Relaxed structures: InSb/AlSb on In0.5Al0.5Sb(110)

Each layer is strained to the substrate's lattice, and an alloy is one quasirandom cell.

Bulk InSb, strained in its (110) plane (InSb), relaxed in r2SCAN+rVV10:
{"group": "Imm2", "cell": {"a": 4.487, "b": 4.714, "c": 6.346}, "sites": [["In", "2a", 0, 0, 0.0046], ["Sb", "2b", 0, 0.5, 0.2454]]}

Bulk AlSb, strained in its (110) plane (AlSb), relaxed in r2SCAN+rVV10:
{"group": "Imm2", "cell": {"a": 4.289, "b": 4.487, "c": 6.346}, "sites": [["Al", "2a", 0, 0, 0.2529], ["Sb", "2b", 0, 0.5, 0.4971]]}

A superlattice of the two layers (8 Al, 8 In and 16 Sb atoms), relaxed in r2SCAN:
32
Lattice="4.4873 0 0 0 6.346 0 0 0 36.0138" pbc="T T T"
Sb 2.244 4.663 1.123
In 0 6.342 1.154
Sb 0 1.506 3.528
In 2.244 3.162 3.511
Sb 2.244 4.685 5.878
In 0 6.334 5.892
In 2.244 3.164 8.244
Sb 0 1.516 8.252
Sb 2.244 4.689 10.606
In 0 6.337 10.613
Sb 0 1.512 12.979
In 2.244 3.161 12.965
Sb 2.244 4.679 15.329
In 0 6.335 15.346
Sb 0 1.49 17.734
In 2.244 3.169 17.704
Al 0 0.008 19.947
Sb 2.244 4.85 19.98
Sb 0 1.657 22.068
Al 2.244 3.194 22.085
Al 0 0.024 24.211
Sb 2.244 4.822 24.225
Sb 0 1.645 26.358
Al 2.244 3.195 26.367
Al 0 0.022 28.504
Sb 2.244 4.818 28.513
Sb 0 1.649 30.646
Al 2.244 3.197 30.66
Al 0 0.021 32.786
Sb 2.244 4.83 32.803
Sb 0 1.677 34.891
Al 2.244 3.181 34.924
